Relaxed point defects in TaSi2 (P6422)

Each is one defect in a periodic cell, named by the atoms that it adds and removes. Nearby atoms may have rearranged, and its site needn't be the most stable one. Unless it was free, the lattice is the bulk crystal's, which may come from another functional.

Ag in place of one Ta atom (AgSi48Ta23), relaxed in r2SCAN:
72
Lattice="4.7795 8.2783 0 4.7795 -8.2783 0 0 0 -13.1106" pbc="T T T"
Ta 4.779 -4.139 -13.105
Si 4.846 1.355 -13.078
Si 4.713 6.924 -13.078
Ta 3.609 -6.212 -10.926
Si 6.027 -4.805 -10.914
Si 3.532 -3.473 -10.914
Ta 5.95 -2.066 -10.926
Si 3.607 -0.664 -10.857
Si 8.409 -0.657 -10.908
Si 1.172 0.664 -10.857
Si 5.93 0.657 -10.908
Ta 3.591 2.07 -10.92
Si 6.031 3.477 -10.925
Si 3.528 4.801 -10.925
Ta 5.968 6.209 -10.92
Ta 5.973 -6.2 -8.713
Si 3.527 -4.809 -8.733
Si 6.032 -3.469 -8.733
Ta 3.586 -2.078 -8.713
Ta 8.364 -2.068 -8.739
Si 1.137 -0.669 -8.723
Si 5.908 -0.665 -8.728
Si 3.643 0.669 -8.723
Si 8.43 0.665 -8.728
Ta 5.975 2.068 -8.739
Si 3.522 3.479 -8.733
Si 6.037 4.799 -8.733
Si 4.778 -6.964 -6.55
Ta 4.779 -4.139 -6.551
Si 2.39 -2.841 -6.555
Si 7.169 -2.826 -6.555
Si 4.781 -1.314 -6.55
Ta 2.39 0 -6.555
Ta 7.169 0 -6.555
Si 4.781 1.314 -6.56
Si 2.39 2.841 -6.555
Si 7.169 2.826 -6.555
Ta 4.779 4.139 -6.559
Si 4.778 6.964 -6.56
Si 6.037 -4.799 -4.378
Si 3.522 -3.479 -4.378
Ta 5.975 -2.068 -4.372
Si 3.643 -0.669 -4.387
Si 8.43 -0.665 -4.382
Si 1.137 0.669 -4.387
Si 5.908 0.665 -4.382
Ta 3.586 2.078 -4.397
Ta 8.364 2.068 -4.372
Si 6.032 3.469 -4.377
Si 3.527 4.809 -4.377
Ta 5.973 6.2 -4.397
Si 1.172 -0.664 -2.253
Si 3.607 0.664 -2.253
Ta 5.968 -6.209 -2.191
Si 3.528 -4.801 -2.186
Si 6.031 -3.477 -2.186
Ta 3.591 -2.07 -2.191
Si 5.93 -0.657 -2.203
Si 8.409 0.657 -2.203
Ta 5.95 2.066 -2.185
Si 3.532 3.473 -2.196
Si 6.027 4.805 -2.196
Ta 3.609 6.212 -2.185
Si 4.713 -6.924 -0.032
Si 2.39 -2.915 0
Si 7.169 -2.816 0
Si 4.846 -1.355 -0.032
Ag 2.39 0 0
Ta 7.169 0 0
Si 7.169 2.816 0
Si 2.39 2.915 0
Ta 4.779 4.139 -0.006

Ag in place of one Si atom (AgSi47Ta24), relaxed in r2SCAN:
72
Lattice="4.7795 8.2783 0 4.7795 -8.2783 0 0 0 -13.1106" pbc="T T T"
Si 2.381 -2.826 -13.107
Ta 2.44 -0.035 -13.109
Si 7.228 2.792 -13.101
Si 5.998 -4.821 -10.938
Si 3.521 -3.484 -10.91
Ta 5.975 -2.071 -10.93
Si 3.637 -0.654 -10.912
Si 8.429 -0.642 -10.946
Si 1.144 0.649 -10.92
Si 5.912 0.656 -10.921
Ta 3.586 2.073 -10.922
Si 6.03 3.487 -10.923
Si 3.519 4.791 -10.927
Ta 5.963 6.201 -10.917
Ta 8.309 2.08 -10.813
Ta 5.966 -6.207 -8.731
Si 3.526 -4.779 -8.712
Si 6.033 -3.486 -8.747
Ta 3.579 -2.065 -8.733
Si 1.142 -0.653 -8.744
Si 5.916 -0.663 -8.739
Si 8.425 0.635 -8.718
Si 3.646 0.657 -8.74
Ta 5.987 2.067 -8.735
Si 3.522 3.484 -8.742
Si 6.025 4.795 -8.732
Ta 3.589 6.202 -8.741
Si 4.779 -6.969 -6.555
Ta 4.779 -4.137 -6.555
Si 7.17 -2.825 -6.562
Si 4.779 -1.315 -6.555
Ta 2.395 -0.002 -6.56
Ta 7.164 -0.002 -6.551
Si 4.779 1.313 -6.555
Si 2.393 2.827 -6.559
Si 7.166 2.827 -6.552
Ta 4.779 4.14 -6.555
Si 4.779 6.96 -6.555
Si 2.389 -2.825 -6.549
Ta 3.593 -6.207 -4.379
Si 6.033 -4.779 -4.399
Si 3.526 -3.486 -4.363
Ta 5.98 -2.065 -4.377
Si 3.643 -0.663 -4.372
Si 8.417 -0.653 -4.367
Si 1.134 0.635 -4.393
Si 5.913 0.657 -4.37
Ta 3.572 2.067 -4.375
Si 6.037 3.484 -4.369
Si 3.534 4.795 -4.378
Ta 5.97 6.202 -4.369
Ta 1.25 2.08 -2.298
Si 3.561 -4.821 -2.173
Si 6.038 -3.484 -2.2
Ta 3.584 -2.071 -2.181
Si 5.922 -0.654 -2.198
Si 1.13 -0.642 -2.164
Si 8.415 0.649 -2.19
Si 3.647 0.656 -2.19
Ta 5.973 2.073 -2.188
Si 3.529 3.487 -2.187
Si 6.04 4.791 -2.183
Ta 3.596 6.201 -2.194
Ag 4.779 -6.894 0
Ta 4.779 -4.041 0
Si 7.178 -2.826 -0.004
Si 4.779 -1.297 0
Ta 7.119 -0.035 -0.002
Si 4.779 1.322 0
Si 2.331 2.792 -0.009
Ta 4.779 4.133 0
Si 4.779 6.973 0
